Relaxed structures from a DFT study of O2 adsorbed on hydroxylated wurtzite ZnO(0001), with 5.6 bridging OH per nm²

They can include metastable forms and reference structures, such as a clean host or a free molecule. Learned potentials proposed many of the starting structures, and made any amorphous part.

A slab (H12O56Zn48, net moment 2 μB), relaxed in r2SCAN+rVV10 with the first 54 atoms held:
116
Lattice="11.174 0 0 -5.587 9.677 0 0 0 29" pbc="T T F"
H 0.863 1.576 5
H 6.45 1.576 5
H 0.863 4.802 5
H 6.45 4.801 5
H 0.863 8.027 5
H 6.45 8.027 5
O 0.86 1.577 5.964
O 6.447 1.577 5.964
O 3.672 3.197 5.997
O 9.259 3.197 5.997
O 0.86 4.803 5.964
O 6.447 4.803 5.964
O -1.915 6.423 5.997
O 3.672 6.423 5.997
O 0.86 8.028 5.964
O 6.447 8.029 5.964
O -1.915 9.648 5.997
O 3.672 9.649 5.997
Zn 4.475 1.585 6.592
Zn 10.062 1.585 6.592
Zn 1.898 3.19 6.626
Zn 7.486 3.19 6.626
Zn -1.112 4.81 6.592
Zn 4.475 4.81 6.592
Zn -3.688 6.416 6.626
Zn 1.899 6.416 6.626
Zn -1.112 8.036 6.592
Zn 4.475 8.036 6.592
Zn -3.688 9.642 6.626
Zn 1.898 9.642 6.626
O 4.606 1.587 8.586
O 10.193 1.587 8.586
O 1.752 3.179 8.559
O 7.339 3.179 8.559
O -0.981 4.812 8.586
O 4.606 4.812 8.586
O 1.752 6.405 8.559
O 7.339 6.405 8.559
O -0.981 8.038 8.586
O 4.606 8.038 8.586
O -3.836 9.63 8.559
O 1.752 9.63 8.559
Zn 3.638 3.2 9.166
Zn 9.225 3.2 9.166
Zn -1.949 6.425 9.166
Zn 3.638 6.425 9.166
Zn -1.949 9.651 9.166
Zn 3.638 9.651 9.166
Zn 0.864 1.565 9.272
Zn 6.451 1.565 9.272
Zn 0.864 4.791 9.272
Zn 6.451 4.79 9.272
Zn 0.864 8.016 9.272
Zn 6.451 8.016 9.272
O 3.581 3.193 11.128
O 9.171 3.192 11.126
O -2.005 6.418 11.127
O 3.581 6.419 11.126
O -2.006 9.644 11.127
O 3.581 9.645 11.127
O 0.889 1.574 11.23
O 6.472 1.574 11.23
O 0.888 4.799 11.23
O 6.475 4.8 11.229
O 0.886 8.025 11.231
O 6.474 8.024 11.23
Zn 4.555 1.579 11.678
Zn 10.146 1.58 11.676
Zn -1.029 4.806 11.675
Zn 4.557 4.807 11.672
Zn -1.031 8.032 11.677
Zn 4.556 8.032 11.674
Zn 1.779 3.186 11.961
Zn 7.368 3.186 11.954
Zn 1.78 6.413 11.958
Zn 7.368 6.412 11.957
Zn -3.807 9.637 11.958
Zn 1.779 9.639 11.957
O 4.53 1.579 13.606
O 10.126 1.579 13.602
O -1.05 4.806 13.601
O 4.537 4.811 13.599
O -1.056 8.033 13.604
O 4.532 8.033 13.599
O 1.798 3.186 13.97
O 7.389 3.186 13.96
O 1.797 6.415 13.966
O 7.385 6.411 13.966
O -3.793 9.634 13.965
O 1.795 9.641 13.966
Zn 3.719 3.2 14.298
Zn 9.304 3.192 14.305
Zn -1.871 6.417 14.306
Zn 3.713 6.421 14.308
Zn -1.876 9.644 14.315
Zn 3.711 9.644 14.306
Zn 0.674 1.571 14.575
Zn 6.263 1.578 14.566
Zn 0.677 4.801 14.568
Zn 6.267 4.801 14.564
Zn 0.674 8.028 14.567
Zn 6.259 8.025 14.565
O -0.315 3.193 15.699
O 5.294 3.2 15.688
O -0.31 6.418 15.697
O 5.275 6.424 15.696
O -0.314 9.646 15.7
O 5.265 9.642 15.696
H -0.453 3.202 16.65
H 5.156 3.214 16.639
H -0.441 6.423 16.649
H 5.143 6.437 16.648
H 5.138 9.653 16.648
H -0.448 9.646 16.651
O 2.301 1.413 16.784
O 2.67 2.491 17.194

A slab (H12O56Zn48, net moment 2 μB), relaxed in r2SCAN+rVV10 with the first 54 atoms held:
116
Lattice="11.174 0 0 -5.587 9.677 0 0 0 29" pbc="T T F"
H 0.863 1.576 5
H 6.45 1.576 5
H 0.863 4.802 5
H 6.45 4.801 5
H 0.863 8.027 5
H 6.45 8.027 5
O 0.86 1.577 5.964
O 6.447 1.577 5.964
O 3.672 3.197 5.997
O 9.259 3.197 5.997
O 0.86 4.803 5.964
O 6.447 4.803 5.964
O -1.915 6.423 5.997
O 3.672 6.423 5.997
O 0.86 8.028 5.964
O 6.447 8.029 5.964
O -1.915 9.648 5.997
O 3.672 9.649 5.997
Zn 4.475 1.585 6.592
Zn 10.062 1.585 6.592
Zn 1.898 3.19 6.626
Zn 7.486 3.19 6.626
Zn -1.112 4.81 6.592
Zn 4.475 4.81 6.592
Zn -3.688 6.416 6.626
Zn 1.899 6.416 6.626
Zn -1.112 8.036 6.592
Zn 4.475 8.036 6.592
Zn -3.688 9.642 6.626
Zn 1.898 9.642 6.626
O 4.606 1.587 8.586
O 10.193 1.587 8.586
O 1.752 3.179 8.559
O 7.339 3.179 8.559
O -0.981 4.812 8.586
O 4.606 4.812 8.586
O 1.752 6.405 8.559
O 7.339 6.405 8.559
O -0.981 8.038 8.586
O 4.606 8.038 8.586
O -3.836 9.63 8.559
O 1.752 9.63 8.559
Zn 3.638 3.2 9.166
Zn 9.225 3.2 9.166
Zn -1.949 6.425 9.166
Zn 3.638 6.425 9.166
Zn -1.949 9.651 9.166
Zn 3.638 9.651 9.166
Zn 0.864 1.565 9.272
Zn 6.451 1.565 9.272
Zn 0.864 4.791 9.272
Zn 6.451 4.79 9.272
Zn 0.864 8.016 9.272
Zn 6.451 8.016 9.272
O 3.581 3.193 11.127
O 9.168 3.191 11.127
O -2.006 6.417 11.126
O 3.582 6.418 11.127
O -2.006 9.644 11.128
O 3.583 9.645 11.126
O 0.888 1.575 11.23
O 6.472 1.575 11.23
O 0.887 4.802 11.23
O 6.473 4.801 11.231
O 0.888 8.026 11.229
O 6.475 8.027 11.23
Zn 4.555 1.581 11.678
Zn 10.146 1.58 11.676
Zn -1.031 4.805 11.674
Zn 4.556 4.805 11.678
Zn -1.03 8.03 11.672
Zn 4.558 8.031 11.675
Zn 1.78 3.189 11.959
Zn 7.366 3.188 11.957
Zn 1.781 6.414 11.958
Zn 7.367 6.414 11.958
Zn -3.808 9.64 11.961
Zn 1.781 9.64 11.954
O 4.53 1.578 13.606
O 10.126 1.579 13.602
O -1.056 4.802 13.599
O 4.531 4.802 13.604
O -1.051 8.023 13.598
O 4.536 8.029 13.601
O 1.794 3.195 13.965
O 7.381 3.189 13.966
O 1.798 6.418 13.966
O 7.384 6.414 13.966
O -3.789 9.642 13.97
O 1.802 9.643 13.96
Zn 3.71 3.191 14.314
Zn 9.298 3.19 14.307
Zn -1.874 6.414 14.307
Zn 3.715 6.418 14.306
Zn -1.868 9.634 14.298
Zn 3.716 9.643 14.305
Zn 0.674 1.582 14.575
Zn 6.263 1.576 14.566
Zn 0.672 4.806 14.566
Zn 6.26 4.803 14.567
Zn 0.679 8.029 14.565
Zn 6.264 8.029 14.568
O -0.323 3.194 15.697
O 5.273 3.189 15.7
O -0.313 6.412 15.696
O 5.278 6.418 15.697
O -0.293 9.635 15.689
O 5.272 9.643 15.699
H -0.45 3.19 16.649
H -0.445 6.404 16.647
H 5.146 6.419 16.649
H -0.431 9.626 16.639
H 5.139 3.195 16.652
H 5.133 9.64 16.65
O 2.302 1.749 16.779
O 2.672 0.68 17.21

A slab (H12O56Zn48), relaxed in r2SCAN+rVV10 with the first 54 atoms held:
116
Lattice="11.174 0 0 -5.587 9.677 0 0 0 29" pbc="T T F"
H 0.863 1.576 5
H 6.45 1.576 5
H 0.863 4.802 5
H 6.45 4.801 5
H 0.863 8.027 5
H 6.45 8.027 5
O 0.86 1.577 5.964
O 6.447 1.577 5.964
O 3.672 3.197 5.997
O 9.259 3.197 5.997
O 0.86 4.803 5.964
O 6.447 4.803 5.964
O -1.915 6.423 5.997
O 3.672 6.423 5.997
O 0.86 8.028 5.964
O 6.447 8.029 5.964
O -1.915 9.648 5.997
O 3.672 9.649 5.997
Zn 4.475 1.585 6.592
Zn 10.062 1.585 6.592
Zn 1.898 3.19 6.626
Zn 7.486 3.19 6.626
Zn -1.112 4.81 6.592
Zn 4.475 4.81 6.592
Zn -3.688 6.416 6.626
Zn 1.899 6.416 6.626
Zn -1.112 8.036 6.592
Zn 4.475 8.036 6.592
Zn -3.688 9.642 6.626
Zn 1.898 9.642 6.626
O 4.606 1.587 8.586
O 10.193 1.587 8.586
O 1.752 3.179 8.559
O 7.339 3.179 8.559
O -0.981 4.812 8.586
O 4.606 4.812 8.586
O 1.752 6.405 8.559
O 7.339 6.405 8.559
O -0.981 8.038 8.586
O 4.606 8.038 8.586
O -3.836 9.63 8.559
O 1.752 9.63 8.559
Zn 3.638 3.2 9.166
Zn 9.225 3.2 9.166
Zn -1.949 6.425 9.166
Zn 3.638 6.425 9.166
Zn -1.949 9.651 9.166
Zn 3.638 9.651 9.166
Zn 0.864 1.565 9.272
Zn 6.451 1.565 9.272
Zn 0.864 4.791 9.272
Zn 6.451 4.79 9.272
Zn 0.864 8.016 9.272
Zn 6.451 8.016 9.272
O 3.625 3.209 11.113
O 9.189 3.174 11.137
O -1.971 6.39 11.13
O 3.593 6.451 11.137
O -2.023 9.634 11.14
O 3.588 9.667 11.133
O 0.886 1.568 11.242
O 6.448 1.566 11.21
O 0.883 4.83 11.22
O 6.474 4.792 11.213
O 0.872 8.015 11.221
O 6.474 8.017 11.254
Zn 4.546 1.573 11.691
Zn -1.017 4.776 11.734
Zn 4.565 4.834 11.685
Zn -1.034 8.025 11.694
Zn 4.548 8.065 11.718
Zn 10.148 1.577 11.764
Zn 1.806 3.216 11.863
Zn 7.364 3.167 11.913
Zn 7.399 6.38 11.909
Zn 1.765 9.635 11.921
Zn 1.788 6.427 11.969
Zn -3.815 9.636 11.97
O 4.477 1.571 13.615
O 4.564 4.891 13.611
O -1.102 8.01 13.621
O 10.189 1.57 13.712
O -1.014 4.711 13.672
O 4.552 8.148 13.662
O 1.892 3.27 13.817
O 7.337 3.143 13.884
O 7.442 6.328 13.912
O 1.71 9.636 13.885
O 1.827 6.46 13.972
O -3.853 9.627 14.066
Zn 3.762 3.249 14.291
Zn -1.827 6.353 14.339
Zn 3.741 6.494 14.335
Zn -1.889 9.631 14.348
Zn 9.186 0.011 14.392
Zn 0.824 1.717 14.437
Zn 9.229 3.164 14.354
Zn 6.344 7.904 14.413
Zn 6.3 4.761 14.548
Zn 6.236 1.561 14.55
Zn 0.755 4.834 14.606
Zn 0.652 8.042 14.574
O 5.307 3.234 15.666
O -0.29 6.405 15.698
O 5.358 6.548 15.675
O -0.317 9.644 15.701
O 0.483 3.183 15.865
O 9.48 0.394 16.285
H 9.419 1.716 16.413
O 9.382 2.828 16.352
H 5.18 3.265 16.618
H -0.416 6.269 16.641
H 5.271 6.687 16.622
H -0.438 9.639 16.654
O -0.482 3.208 16.9
H 3.353 9.623 16.94

A slab (H12O56Zn48, net moment 2 μB), relaxed in r2SCAN+rVV10 with the first 54 atoms held:
116
Lattice="11.174 0 0 -5.587 9.677 0 0 0 29" pbc="T T F"
H 0.86 1.58 5
H 6.45 1.58 5
H 0.86 4.8 5
H 6.45 4.8 5
H 0.86 8.03 5
H 6.45 8.03 5
O 0.86 1.58 5.96
O 6.45 1.58 5.96
O 3.67 3.2 6
O 9.26 3.2 6
O 0.86 4.8 5.96
O 6.45 4.8 5.96
O -1.92 6.42 6
O 3.67 6.42 6
O 0.86 8.03 5.96
O 6.45 8.03 5.96
O -1.92 9.65 6
O 3.67 9.65 6
Zn 4.47 1.58 6.59
Zn 10.06 1.58 6.59
Zn 1.9 3.19 6.63
Zn 7.49 3.19 6.63
Zn -1.11 4.81 6.59
Zn 4.47 4.81 6.59
Zn -3.69 6.42 6.63
Zn 1.9 6.42 6.63
Zn -1.11 8.04 6.59
Zn 4.47 8.04 6.59
Zn -3.69 9.64 6.63
Zn 1.9 9.64 6.63
O 4.61 1.59 8.59
O 10.19 1.59 8.59
O 1.75 3.18 8.56
O 7.34 3.18 8.56
O -0.98 4.81 8.59
O 4.61 4.81 8.59
O 1.75 6.4 8.56
O 7.34 6.4 8.56
O -0.98 8.04 8.59
O 4.61 8.04 8.59
O -3.84 9.63 8.56
O 1.75 9.63 8.56
Zn 3.64 3.2 9.17
Zn 9.22 3.2 9.17
Zn -1.95 6.42 9.17
Zn 3.64 6.42 9.17
Zn -1.95 9.65 9.17
Zn 3.64 9.65 9.17
Zn 0.86 1.56 9.27
Zn 6.45 1.56 9.27
Zn 0.86 4.79 9.27
Zn 6.45 4.79 9.27
Zn 0.86 8.02 9.27
Zn 6.45 8.02 9.27
O 3.582 3.192 11.13
O 9.167 3.191 11.13
O -2.006 6.418 11.131
O 3.584 6.418 11.129
O -2.007 9.644 11.129
O 3.581 9.642 11.129
O 0.887 1.574 11.229
O 6.474 1.574 11.23
O 0.888 4.8 11.229
O 6.475 4.8 11.23
O 0.885 8.027 11.229
O 6.476 8.026 11.229
Zn 4.557 1.579 11.679
Zn 10.144 1.579 11.676
Zn -1.029 4.804 11.674
Zn 4.559 4.804 11.677
Zn -1.031 8.031 11.679
Zn 4.56 8.031 11.677
Zn 1.779 3.187 11.957
Zn 7.366 3.187 11.959
Zn 1.78 6.414 11.954
Zn 7.366 6.413 11.961
Zn -3.808 9.64 11.96
Zn 1.779 9.638 11.959
O 4.532 1.575 13.605
O 10.119 1.575 13.601
O -1.05 4.797 13.6
O 4.537 4.802 13.603
O -1.056 8.028 13.606
O 4.539 8.03 13.603
O 1.798 3.191 13.966
O 7.383 3.188 13.968
O 1.802 6.417 13.96
O 7.385 6.416 13.97
O -3.793 9.645 13.967
O 1.794 9.639 13.968
Zn 3.715 3.191 14.307
Zn 9.3 3.187 14.308
Zn -1.868 6.408 14.298
Zn 3.717 6.416 14.305
Zn -1.877 9.641 14.315
Zn 3.711 9.641 14.307
Zn 0.672 1.579 14.567
Zn 6.26 1.576 14.569
Zn 0.679 4.803 14.565
Zn 6.264 4.803 14.569
Zn 0.676 8.026 14.567
Zn 6.26 8.032 14.577
O -0.312 3.186 15.697
O 5.277 3.19 15.698
O -0.293 6.409 15.69
O 5.272 6.416 15.7
O -0.315 9.639 15.702
O 5.264 9.645 15.698
H -0.444 3.18 16.649
H 5.145 3.191 16.65
H -0.429 6.4 16.64
H 5.133 6.413 16.651
H -0.449 9.644 16.653
H 5.136 9.642 16.65
O -3.298 8.181 16.787
O -2.931 7.107 17.207
